Relaxed crystal structures

Sc3Fe5Co (P-3m1), relaxed in r2SCAN:
{"group": "P-3m1", "cell": {"a": 4.99, "c": 12.104}, "sites": [["Fe", "1a", 0, 0, 0], ["Co", "2d", "1/3", "2/3", 0.6658], ["Fe", "3f", 0.5, 0, 0.5], ["Fe", "6i", 0.1666, 0.8334, 0.8319], ["Sc", "2c", 0, 0, 0.3753], ["Sc", "2d", "1/3", "2/3", 0.0415], ["Sc", "2d", "1/3", "2/3", 0.2924]]}

Sc2Fe3Co (Cmcm), relaxed in r2SCAN:
{"group": "Cmcm", "cell": {"a": 5.006, "b": 8.544, "c": 8.147}, "sites": [["Fe", "4a", 0, 0, 0], ["Fe", "8g", 0.252, 0.0872, 0.25], ["Co", "4c", 0, 0.8345, 0.25], ["Sc", "8f", 0, 0.3337, 0.0623]]}
